Relaxed surfaces of La14Ti12O45 (P312)

Miller indices refer to the conventional cell with roughly a = 9.6 Å, c = 11.0 Å. A slab's termination, or an adsorbate's site, needn't be the most stable one. Unless it was free, the lattice is the bulk crystal's, which may come from another functional.

A (0001) slab (14 La, 45 O and 12 Ti atoms), relaxed in r2SCAN:
71
Lattice="9.5707 0 0 -4.7853 8.2884 0 0 0 25.008" pbc="T T F"
La 3.18 0.001 8.092
O 7.995 0.427 8.105
O 1.158 1.151 8.105
O 5.2 1.171 8.148
La 7.98 2.753 8.092
O 3.199 3.199 8.148
O 5.957 3.918 8.148
La 3.197 5.534 8.092
O 5.203 6.71 8.105
O 0.399 3.934 8.178
O -1.577 5.976 8.178
O 1.178 6.667 8.178
Ti 0 0 8.924
Ti 4.785 2.763 8.942
Ti 0 5.526 8.991
La 6.383 0.001 10.068
La 1.595 2.76 10.068
La 6.378 5.527 10.068
O -0.575 1.66 10.172
O 3.635 6.96 10.172
O -3.06 7.956 10.172
O 3.704 1.531 10.301
O 6.392 2.442 10.301
O -1.112 4.325 10.346
O 4.259 4.315 10.301
O 1.596 5.163 10.346
O -0.484 7.089 10.346
Ti 3.116 0.013 11.414
Ti 8.001 2.692 11.414
Ti 3.239 5.583 11.414
O 4.785 0.316 12.504
O 2.215 1.279 12.504
O 7.355 1.279 12.504
La 4.785 2.763 12.504
O 0 3.095 12.504
O 2.666 3.986 12.504
O 6.904 3.986 12.504
La 0 5.526 12.504
O 4.785 5.73 12.504
O -2.105 6.741 12.504
O 2.105 6.741 12.504
Ti 6.454 0.013 13.594
Ti 1.569 2.692 13.594
Ti 6.332 5.583 13.594
O 5.866 1.531 14.707
O 3.178 2.442 14.707
O 1.112 4.325 14.662
O 5.311 4.315 14.707
O -1.596 5.163 14.662
O 0.484 7.089 14.662
O 0.575 1.66 14.836
O -3.635 6.96 14.836
O 3.06 7.956 14.836
La 3.188 0.001 14.94
La 7.976 2.76 14.94
La 3.193 5.527 14.94
Ti 0 5.526 16.017
Ti 0 0 16.084
Ti 4.785 2.763 16.066
O -0.399 3.934 16.83
O 1.577 5.976 16.83
O -1.178 6.667 16.83
La 6.391 0.001 16.916
O 1.576 0.427 16.903
O 4.37 1.171 16.86
O 8.413 1.151 16.903
La 1.591 2.753 16.916
O 6.372 3.199 16.86
O 3.614 3.918 16.86
La 6.374 5.534 16.916
O 4.368 6.71 16.903

A (10-11) slab (28 La, 90 O and 24 Ti atoms), relaxed in r2SCAN with the first 52 atoms held:
142
Lattice="9.5707 0 0 4.7853 13.8237 0 0 0 28.8362" pbc="T T F"
O 1.641 0.328 12.142
Ti 4.785 4.417 12.115
O 5.81 11.522 12.075
O 10.188 11.68 12.093
La 6.37 0.428 12.594
Ti 6.446 9.766 12.652
O 1.072 2.839 12.79
La 11.158 5.332 12.79
O 5.33 2.805 12.865
O 6.36 5.287 13.168
O 6.916 7.935 13.214
O 12.225 7.935 13.214
La 12.75 10.727 13.387
Ti 8.021 6.324 13.482
La 3.201 1.785 13.611
O 7.93 2.247 13.58
O 7.868 10.553 13.598
O 13.786 13.039 13.627
O 8.517 13.11 13.58
O 9.015 4.692 13.894
O 3.72 4.758 13.874
O 9.571 7.294 14.07
Ti 9.571 11.664 14.092
La 4.785 7.198 14.198
Ti 9.571 2.73 14.304
O 5.294 9.829 14.266
O 11.203 12.508 14.383
O 10.656 9.912 14.453
Ti 11.12 8.13 14.835
La 6.396 12.601 14.798
O 5.839 1.16 14.984
La 6.377 3.663 15.017
O 0.57 1.135 15.065
O 1.581 3.628 15.314
O 7.422 6.285 15.417
O 11.719 6.285 15.417
La 7.984 9.073 15.593
O 3.211 8.723 15.742
La 7.96 0.134 15.815
O 3.153 0.558 15.787
Ti 3.21 4.6 15.784
O 8.992 11.415 15.843
O 13.272 11.403 15.781
O 4.168 2.988 15.938
O 8.546 3.05 16.085
O 4.785 5.722 16.168
Ti 4.785 9.978 16.282
La 9.571 5.541 16.409
O 5.85 8.194 16.448
Ti 4.785 1.075 16.515
O 10.127 8.194 16.518
O 6.414 10.837 16.536
O 5.057 13.52 7.296
La 6.655 3.877 8.214
Ti 6.351 13.006 8.35
O 5.93 1.641 8.374
O 5.217 5.59 8.427
O 10.798 6.319 8.377
La 11.122 8.812 8.729
O 6.86 11.277 8.712
O 3.13 0.084 8.812
O 12.252 11.03 8.833
La 7.989 0.349 8.902
O 6.39 8.762 8.869
O 3.387 2.764 9.04
O 8.028 5.464 9.108
O 8.484 2.542 9.266
La 3.182 5.296 9.326
Ti 7.937 9.624 9.342
Ti 4.418 1.3 9.358
O 3.61 8.007 9.44
O 8.967 8.046 9.4
O 9.6 10.701 9.431
Ti 9.611 6.12 9.75
La 4.73 10.392 9.792
O 5.388 13.273 9.874
O 10.793 13.292 10.02
La 6.321 6.876 10.19
Ti 11.143 11.528 10.345
La 1.497 2.208 10.454
O 10.24 4.44 10.468
O 5.959 4.194 10.614
O 11.224 6.85 10.888
O 11.788 9.591 11.007
O 7.477 9.826 11.044
O 4.173 1.007 11.185
La 8.051 12.443 11.212
Ti 3.101 7.995 11.306
O 12.867 12.018 11.286
O 8.415 0.866 11.352
La 8.06 3.62 11.458
O 3.15 3.875 11.451
O 4.296 6.301 11.531
O 8.472 6.114 11.658
O 4.834 8.983 11.73
Ti 4.753 13.289 11.887
La 11.187 10.904 16.988
Ti 6.401 6.483 17.083
O 10.255 13.323 17.131
La 1.534 2.009 17.193
O 6.418 1.964 17.435
O 5.917 13.316 17.461
O 2.55 4.744 17.573
O 7.107 4.739 17.658
La 3.035 7.364 17.746
O 8.017 7.134 17.782
La 8.026 12.278 17.91
Ti 7.906 3.014 17.956
O 4.175 9.654 17.996
O 8.499 9.796 17.983
O 12.716 12.698 18.078
O 8.986 1.377 18.218
O 3.722 1.133 18.352
O 9.744 3.856 18.367
Ti 9.422 8.327 18.639
O 10.396 6.476 18.696
O 5.458 6.914 18.813
O 11.164 9.144 18.863
Ti 4.718 13.121 18.987
La 6.496 0.445 19.315
O 10.407 11.916 19.319
La 6.383 9.517 19.415
Ti 11.181 4.902 19.457
O 7.542 3.022 19.821
O 5.04 11.511 19.76
O 1.592 0.385 19.967
Ti 3.126 1.25 20.046
La 7.904 5.698 19.977
O 2.352 2.928 20.064
O 3.099 5.946 20.069
O 8.412 8.099 20.112
O 7.9 11.297 20.235
La 12.443 10.447 20.348
O 8.472 0.092 20.442
Ti 4.695 6.777 20.507
La 9.561 2.244 20.569
O 9.948 4.709 20.797
O 4.495 8.595 20.77
O 4.475 0.126 20.862
Ti 9.453 11.97 20.856
O 6.041 5.995 21.322
O 10.694 11.083 21.775
